Relaxed structures: amorphous In80Ga11Al9 oxide

A learned potential made each cell by melting and quenching, and DFT then relaxed it at 0 K.

A cell of the glass, with its volume free (Al4Ga4In32O60), relaxed in r2SCAN+rVV10:
100
Lattice="11.0738 0 0 0 11.0738 0 0 0 11.0738" pbc="T T T"
In 5.787 9.176 0.024
O 1.172 1.524 0.085
O 8.689 5.81 0.147
O 7.009 1.425 0.355
O 3.231 7.657 0.446
In 0.488 3.642 0.638
O 4.506 10.599 0.711
Al 10.086 6.656 0.925
O 5.438 5.073 0.992
O 9.948 10.492 1.128
Al 4.409 6.511 1.172
O 1.605 10.151 1.251
O 5.807 7.591 1.442
In 4.119 3.543 1.648
O 10.96 5.387 1.739
In 7.354 6.078 1.764
Ga 2.533 8.691 1.88
O 7.03 10.117 1.852
In 0.395 0.728 1.983
In 5.721 0.76 2.019
O 10.375 2.507 1.958
O 9.014 7.488 2.068
O 2.056 3.659 2.19
O 3.866 1.593 2.512
O 3.576 6.2 2.686
In 9.041 9.459 2.709
O 1.26 7.725 2.865
In 1.523 5.621 2.964
In 8.821 2.712 3.247
O 7.906 4.703 3.23
In 5.766 8.937 3.172
O 3.701 9.161 3.188
O 6.883 1.892 3.469
O 9.323 0.639 3.726
O 4.52 3.851 3.739
O 1.332 0.894 3.978
In 2.493 2.745 4.021
O 6.192 7.135 4.209
O 10.521 9.368 4.228
O 5.472 10.792 4.179
O 7.726 9.22 4.343
Al 0.827 8.361 4.434
In 4.65 5.77 4.451
In 3.4 10.736 4.619
In 7.455 0.185 4.819
O 1.965 4.669 4.796
In 5.656 2.691 4.998
Ga 7.936 4.94 5.095
In 10.828 0.113 5.226
O 3.683 1.762 5.425
O 8.738 3.287 5.378
O 0.523 6.941 5.437
Al 7.316 7.874 5.381
O 1.922 9.38 5.354
O 8.501 6.612 5.651
O 6.21 4.643 5.801
O 8.979 0.196 6.339
O 4.049 6.373 6.314
O 6.463 1.351 6.41
In 2.064 5.938 6.517
O 6.757 8.635 6.828
In 10.182 7.019 6.906
O 3.831 10.474 6.853
In 8.409 2.115 7.145
O 0.26 10.64 7.234
In 3.9 1.511 7.448
O 10.543 2.247 7.541
In 2.042 9.459 7.498
In 5.323 5.417 7.737
O 9.857 5.227 7.806
In 5.771 10.232 7.812
O 1.681 4.483 7.902
Ga 9.368 10.315 7.914
O 1.467 7.485 8.025
O 9.361 8.472 8.035
O 4.816 3.346 8.142
Ga 11.071 3.895 8.183
O 7.11 5.94 8.621
O 7.671 10.965 8.642
O 2.381 1.923 8.778
In 7.424 7.948 8.804
O 7.68 3.016 8.852
In 0.531 1.061 8.966
O 4.869 0.597 9.097
O 3.908 5.848 9.227
O 5.415 8.646 9.163
In 3.126 3.873 9.427
In 8.615 4.733 9.496
O 1.854 10.264 9.501
O 10.087 10.857 9.615
In 6.013 2.215 9.757
O 10.459 3.657 9.932
In 2.076 6.751 9.936
O 7.841 8.906 10.61
In 3.107 0.606 10.707
In 0.256 9.55 10.79
In 8.29 10.96 10.825
O 4.198 2.598 10.857
O 2.008 4.877 10.873
O 0.156 7.502 10.891

A cell of the glass, with its volume free (Al3Ga5In32O60), relaxed in r2SCAN+rVV10:
100
Lattice="10.9399 0 0 0 10.9399 0 0 0 10.9399" pbc="T T T"
O 0.833 3.096 0.045
In 9.1 6.842 0.102
Al 10.022 3.408 0.238
Ga 4.78 3.788 0.303
O 4.314 5.58 0.327
Al 9.714 10.349 0.415
O 5.702 0.955 0.479
O 6.625 3.618 0.479
Ga 7.331 1.821 0.876
O 9.361 4.919 0.878
O 3.828 8.289 1.069
O 7.008 7.077 1.2
O 9.154 2.27 1.294
O 1.825 5.427 1.437
In 3.714 0.699 1.577
O 3.925 2.885 1.681
In 5.788 8.832 1.732
In 7.311 5.099 1.806
In 1.783 3.108 2.025
O 10.028 7.338 1.967
O 10.199 10.305 2.07
In 3.57 6.494 2.239
O 1.842 1.039 2.4
O 7.367 9.961 2.438
O 6.969 2.195 2.84
In 0.226 5.848 2.849
O 5.451 5.344 2.922
In 9.046 8.815 3.029
O 4.66 10.516 3.044
O 0.137 3.789 3.063
In 9.189 2.861 3.272
O 4.77 7.928 3.432
O 8.284 4.733 3.617
In 0.558 0.001 3.695
In 6.466 0.4 3.752
In 5.052 3.528 3.765
O 2.144 6.31 3.852
O 2.98 3.163 4.113
O 1.922 9.241 4.085
Ga 3.742 9.302 4.353
O 9.864 1.355 4.458
O 7.812 7.836 4.505
O 10.393 6.444 4.749
Ga 8.601 6.118 4.83
O 10.187 9.439 4.77
In 5.639 6.701 4.871
O 5.532 2.036 5.2
In 0.779 8.01 5.346
In 2.351 4.823 5.366
O 4.585 5.005 5.498
O 1.455 0.848 5.57
O 7.062 10.65 5.636
In 3.386 1.78 5.71
O 3.941 10.653 5.704
O 4.379 8.09 5.941
O 7.164 5.783 5.975
In 10.833 2.196 6.108
O 0.48 4.128 6.114
In 8.638 9.268 6.194
O 1.752 6.552 6.584
In 6.958 1.571 6.706
In 5.367 9.719 6.941
O 3.081 3.513 6.967
O 8.906 2.139 7.187
O 9.671 7.612 7.214
O 1.108 9.005 7.299
In 2.073 10.743 7.438
In 4.882 4.372 7.555
O 9.105 4.961 7.605
In 0.079 5.646 7.579
O 7.02 8.595 7.623
In 7.816 6.632 7.739
In 3.222 7.493 7.701
O 6.651 3.325 7.921
O 3.378 1.251 7.966
O 9.14 10.276 8.014
O 0.677 1.552 8.054
Al 8.394 3.547 8.228
O 6.23 0.326 8.271
O 4.895 6.29 8.343
O 3.812 9.464 8.358
O 1.607 4.876 8.823
In 2.092 2.891 8.89
In 10.61 8.792 8.852
In 9.855 1.054 9.028
In 7.415 9.834 9.42
In 4.733 1.05 9.538
O 9.269 3.008 9.636
O 4.158 3.141 9.628
O 7.571 6.154 9.685
O 10.761 6.819 9.66
O 2.507 7.725 9.682
O 0.034 10.514 10.111
In 5.698 6.778 10.278
Ga 3.638 9.099 10.3
O 5.718 8.929 10.375
In 1.665 6.04 10.465
O 8.346 0.454 10.648
O 8.951 8.873 10.578
O 3.277 10.892 10.64

A cell of the glass, with its volume free (Al4Ga4In32O60), relaxed in r2SCAN+rVV10:
100
Lattice="10.8629 0 0 0 10.8629 0 0 0 10.8629" pbc="T T T"
In 7.836 1.369 0.079
In 4.859 3.634 0.169
In 10.063 3.686 0.183
In 3.636 6.486 0.32
Ga 0.066 7.213 0.419
In 5.009 0.332 0.55
O 8.218 4.518 0.472
O 6.394 7.976 0.465
O 0.478 9.206 0.535
Al 10.547 0.001 0.779
O 9.641 1.693 1.096
In 1.976 2.703 1.099
O 5.685 5.427 1.059
O 3.126 4.574 1.284
O 6.939 10.78 1.264
O 1.233 0.735 1.426
O 6.217 2.584 1.417
In 7.941 8.999 1.445
O 0.346 3.674 2.1
O 3.704 7.593 2.062
O 9.574 10.126 2.142
In 7.41 4.456 2.319
O 10.853 6.883 2.296
In 5.717 7.146 2.439
O 4.453 0.17 2.676
O 7.776 6.505 2.651
O 3.114 2.504 2.921
In 0.009 8.822 3.05
In 10.007 2.005 3.116
In 5.187 2.209 3.188
In 2.358 0.482 3.347
In 3.225 4.715 3.302
O 6.91 8.757 3.388
O 1.898 9.353 3.401
O 9.006 3.824 3.635
In 10.811 5.099 3.71
O 6.253 3.968 3.966
O 4.681 6.206 4.065
In 2.979 7.774 4.143
O 8.384 1.224 4.239
In 5.71 10.201 4.246
O 0.398 0.941 4.339
O 1.899 5.972 4.369
In 8.234 7.274 4.527
O 9.704 8.889 4.882
O 5.752 1.307 4.954
O 1.006 3.567 5.054
O 3.942 3.974 5.097
O 9.88 6.204 5.23
O 4.284 9.003 5.245
In 7.773 2.939 5.285
Al 5.462 5.087 5.358
O 2.736 1.01 5.494
Al 1.154 1.905 5.628
In 8.63 10.637 5.642
O 6.769 6.418 5.73
O 6.822 9.64 6.098
In 2.266 4.801 6.247
O 1.736 8.618 6.16
In 4.447 2.312 6.296
O 6.162 3.724 6.524
Ga 10.832 8.696 6.483
In 5.552 7.851 6.586
O 9.062 3.651 6.805
O 4.353 5.958 6.752
In 3.064 10.06 6.913
O 7.892 1.218 7.188
O 0.787 1.821 7.344
In 9.72 5.625 7.266
O 9.938 10.216 7.255
O 3.247 3.441 7.648
O 4.327 0.785 7.673
O 0.914 5.323 7.698
O 10.049 7.659 7.779
O 4.692 8.999 8.044
In 6.274 10.86 7.955
In 9.855 1.324 8.191
In 7.497 3.643 8.253
Ga 4.557 5.219 8.423
O 8.058 5.669 8.587
O 1.977 10.609 8.742
In 2.489 1.82 8.796
O 7.067 9.171 9.018
In 9.141 8.988 9.081
O 5.753 4.083 9.255
Ga 1.407 4.99 9.425
O 8.89 2.64 9.511
O 5.176 6.769 9.478
O 6.18 1.125 9.744
O 3.225 5.011 9.692
Al 5.508 8.515 9.693
O 1.106 3.106 10.007
O 9.618 10.843 10.028
In 2.216 9.318 10.304
O 10.83 5.526 10.437
O 1.848 7.266 10.375
In 7.321 6.21 10.455
O 4.257 9.44 10.619
O 3.604 1.901 10.754
O 9.091 7.756 10.843

A cell of the glass, with its volume free (Al3Ga5In32O60), relaxed in r2SCAN+rVV10:
100
Lattice="10.855 0 0 0 10.855 0 0 0 10.855" pbc="T T T"
O 1.121 8.541 0.063
O 7.728 9.429 0.104
O 6.97 1.876 0.245
Al 7.513 6.353 0.2
O 0.174 5.444 0.294
In 9.775 8.939 0.541
O 4.677 8.75 0.617
O 4.195 3.17 0.7
O 6.007 5.585 0.765
In 0.503 1.253 0.895
O 2.723 5.33 1.045
In 2.864 9.693 0.981
O 4.422 0.518 1.418
O 8.481 4.779 1.425
In 1.402 6.869 1.419
O 1.337 3.14 1.573
O 9.61 2.156 1.754
In 6.425 9.127 1.775
O 7.611 7.338 1.857
In 6.023 1.795 2.08
O 1.693 0.04 2.278
In 10.349 4.209 2.277
O 10.136 8.913 2.529
In 3.337 3.838 2.567
O 2.46 8.249 2.625
O 7.362 0.024 2.697
In 6.69 5.378 2.722
O 5.519 3.651 3.023
O 0.102 6.205 2.951
O 4.932 9.392 3.373
In 3.598 0.412 3.536
In 8.879 1.21 3.564
Ga 3.997 7.785 3.636
In 9.21 7.469 3.736
In 0.857 9.602 3.735
O 2.846 2.31 3.898
O 3.085 5.471 3.879
O 5.467 1.181 4.119
O 7.984 2.997 4.093
O 5.405 6.586 4.056
O 0.136 3.732 4.253
O 10.669 0.585 4.415
O 7.896 5.852 4.429
O 7.493 8.468 4.721
In 1.28 5.524 4.816
In 6.476 10.281 4.805
O 2.314 10.464 5.029
In 1.184 2.024 5.071
In 6.059 2.968 5.082
O 10.445 8.731 5.231
O 3.243 7.567 5.304
In 9.164 4.285 5.389
Al 6.826 6.993 5.447
Al 4.123 5.851 5.514
O 10.304 6.043 5.533
O 8.166 0.478 5.671
O 4.606 4.122 5.817
O 4.996 10.003 6.284
In 9.945 10.512 6.317
O 9.806 2.508 6.516
In 3.033 9.193 6.538
O 2.609 5.436 6.567
O 5.504 6.545 6.571
O 7.547 3.955 6.683
O 6.212 1.711 6.873
O 1.752 2.756 6.887
In 10.203 7.482 6.99
Ga 8.008 2.107 7.088
O 7.998 7.005 7.055
In 3.616 3.469 7.541
O 0.57 0.325 7.622
O 1.334 8.217 7.638
Ga 5.244 0.336 7.667
In 6.677 5.393 7.972
O 9.52 9.251 8.036
In 0.186 2.312 8.196
O 10.817 5.841 8.242
In 2.017 6.255 8.342
O 4.067 1.536 8.452
O 3.425 9.679 8.564
In 7.761 8.443 8.665
O 8.618 1.881 8.846
O 5.163 4.274 8.764
O 6.368 10.14 8.797
In 1.169 9.84 9.095
O 2.409 4.216 9.275
O 6.477 7.092 9.547
In 4.786 8.392 9.454
O 3.508 6.797 9.591
O 8.165 4.972 9.68
Ga 9.874 5.746 9.752
In 7.939 0.35 10.022
O 10.795 2.955 10.137
O 9.024 7.29 10.314
O 2.076 0.43 10.475
In 3.898 1.514 10.456
In 4.364 5.062 10.501
O 10.157 10.8 10.53
In 8.557 3.185 10.787
Ga 1.468 4.1 10.829

A cell of the glass, with its volume free (Al4Ga4In32O60), relaxed in r2SCAN+rVV10:
100
Lattice="10.9469 0 0 0 10.9469 0 0 0 10.9469" pbc="T T T"
O 2.717 4.268 0.002
O 5.499 5.136 0.027
O 1.151 6.864 0.014
O 0.885 10.295 0.021
In 6.532 10.757 0.308
O 3.99 7.754 0.479
In 2.137 8.691 0.533
O 10.453 3.044 0.61
In 8.065 7.21 0.69
In 6.055 3.335 1.14
O 8.362 0.35 1.229
Ga 1.778 0.764 1.197
In 10.031 9.914 1.184
O 8.051 3.745 1.429
O 9.62 5.972 1.565
Al 2.828 3.809 1.698
In 4.749 6.332 1.732
In 0.666 6.324 1.944
O 2.688 10.27 2.079
O 0.112 0.596 2.23
In 9.388 2.06 2.151
O 0.464 8.535 2.187
O 2.219 2.289 2.321
O 4.426 4.312 2.343
O 6.766 6.599 2.29
O 8.865 8.534 2.335
O 6.001 9.812 2.507
O 1.85 4.838 2.75
O 5.891 2.2 2.962
In 8.509 5.185 3.126
O 3.433 7.283 3.12
In 4.15 9.242 3.354
In 7.193 8.228 3.616
In 6.781 0.483 3.651
O 9.891 3.618 3.678
Al 10.225 8.06 3.654
In 1.29 10.604 3.823
In 0.984 3.23 3.927
O 0.397 6.727 4.041
O 8.629 1.311 4.086
In 5.206 3.768 4.265
O 7.162 4.39 4.472
O 8.778 7.043 4.503
O 10.666 9.49 4.603
In 2.317 6.353 4.705
O 3.006 10.051 4.828
O 0.827 1.413 4.936
O 7.836 9.821 4.882
O 5.58 8.202 4.978
O 5.655 0.275 5.45
In 8.471 3.013 5.408
O 4.142 5.343 5.411
O 4.124 2.655 5.633
O 1.468 4.484 5.58
In 9.502 10.759 5.66
In 6.469 9.599 6.441
Al 5.194 1.58 6.502
O 2.852 7.571 6.471
O 9.2 4.536 6.644
In 8.578 6.577 6.615
In 5.018 6.887 6.569
O 9.532 1.673 6.674
O 6.731 2.427 6.868
In 3.177 4.035 6.91
In 3.164 9.826 6.87
In 0.714 1.499 7.022
O 6.651 5.758 7.132
O 1.279 10.502 7.164
In 0.201 4.827 7.323
O 10.446 6.873 7.617
O 7.589 8.234 7.554
O 4.9 8.9 7.629
O 4.144 0.756 7.657
O 9.5 10.145 7.78
O 1.638 3.019 7.932
O 2.056 5.493 8.149
In 6.731 4.056 8.241
Al 2.539 7.144 8.182
O 4.597 3.727 8.563
In 8.768 1.341 8.65
O 4.198 6.628 8.809
O 2.103 8.612 9.034
Ga 8.251 9.217 8.986
In 0.361 9.997 8.955
O 10.817 1.264 9.105
O 7.355 10.873 9.201
O 10.642 4.534 9.423
O 8.052 3.118 9.503
In 4.184 1.224 9.64
In 10.475 6.675 9.69
In 5 8.41 9.716
Ga 4.022 5.006 9.83
In 0.984 2.982 10.013
O 8.499 5.889 10.095
O 9.682 8.723 10.173
O 6.97 8.607 10.501
O 4.603 10.292 10.463
O 2.413 1.565 10.601
Ga 9.122 4.153 10.714
O 5.73 1.772 10.864

A cell of the glass, with its volume free (Al4Ga4In32O60), relaxed in r2SCAN+rVV10:
100
Lattice="10.9593 0 0 0 10.9593 0 0 0 10.9593" pbc="T T T"
Ga 7.243 3.446 0.019
O 4.47 1.685 0.077
In 9.825 5.322 0.075
O 7.302 1.62 0.342
O 5.587 4.28 0.285
In 0.477 2.063 0.394
Ga 5.561 0.368 0.649
O 8.966 10.057 0.689
In 0.264 9.579 0.778
O 6.416 7.707 0.99
O 1.758 8.113 0.963
Ga 8.401 8.273 1.216
In 3.632 3.116 1.3
O 8.359 4.256 1.288
O 4.248 10.074 1.374
O 0.174 5.413 1.64
In 5.29 5.982 1.722
O 1.693 2.81 1.948
In 8.441 0.846 2.036
O 1.047 0.049 2.067
O 10.194 1.98 2.094
O 10.226 8.292 2.212
O 6.513 0.116 2.361
O 3.777 4.789 2.559
In 0.988 7.06 2.601
In 5.699 9.157 2.605
In 3.023 0.014 2.871
Al 7.924 4.06 2.953
O 7.677 8.454 2.951
O 4.17 1.904 3.109
In 0.251 3.923 3.061
O 6.556 5.103 3.242
Al 0.122 0.886 3.391
O 7.554 2.382 3.384
O 5.113 7.383 3.532
O 9.534 0.041 3.771
O 1.895 8.546 3.863
O 9.267 4.287 4.079
In 9.396 8.875 4.097
In 5.906 1.104 4.194
O 0.949 5.614 4.202
O 4.548 10.209 4.243
In 4.207 3.843 4.332
In 7.064 6.822 4.335
O 1.493 0.252 4.594
O 10.952 2.323 4.554
O 9.117 6.865 4.57
In 3.765 8.173 4.92
In 8.899 2.461 5.169
Al 1.268 9.534 5.238
O 5.455 2.756 5.501
O 2.465 3.555 5.462
O 3.528 6.03 5.512
O 7.691 9.125 5.539
Al 1.942 5.244 5.595
O 7.454 1.05 5.8
O 10.599 9.295 5.794
In 9.914 5.597 5.896
In 1.348 1.883 6.143
O 6.571 6.126 6.25
O 2.444 8.978 6.388
In 8.899 10.559 6.474
O 5.053 8.431 6.712
O 8.873 3.882 6.83
O 0.778 5.501 6.866
O 10.298 0.993 7.037
In 7.171 8.131 7.249
In 6.163 2.188 7.349
In 4.679 6.326 7.252
O 2.264 0.549 7.566
O 8.929 6.706 7.586
In 3.823 9.984 7.56
O 0.853 2.836 7.938
In 7.444 5.197 8.025
O 4.826 0.811 8.104
O 5.487 4.256 8.263
O 8.545 9.49 8.346
O 7.78 1.694 8.483
In 9.672 2.727 8.544
O 3.156 5.888 8.595
In 0.532 0.151 8.694
In 1.354 4.646 8.793
O 6.225 6.975 8.783
In 9.95 7.839 8.985
In 3.296 1.649 9.288
O 3.619 8.9 9.326
O 8.287 4.245 9.639
O 0.478 6.396 9.634
O 0.412 9.225 9.597
In 8.099 0.089 9.834
Ga 4.415 4.889 9.799
O 10.013 1.058 9.935
O 2.986 3.65 10.038
In 2.281 7.477 10.04
O 10.856 3.715 10.173
O 1.735 0.779 10.327
In 5.362 8.251 10.252
O 6.278 10.152 10.342
O 8.968 7.224 10.758
O 4.126 6.477 10.917
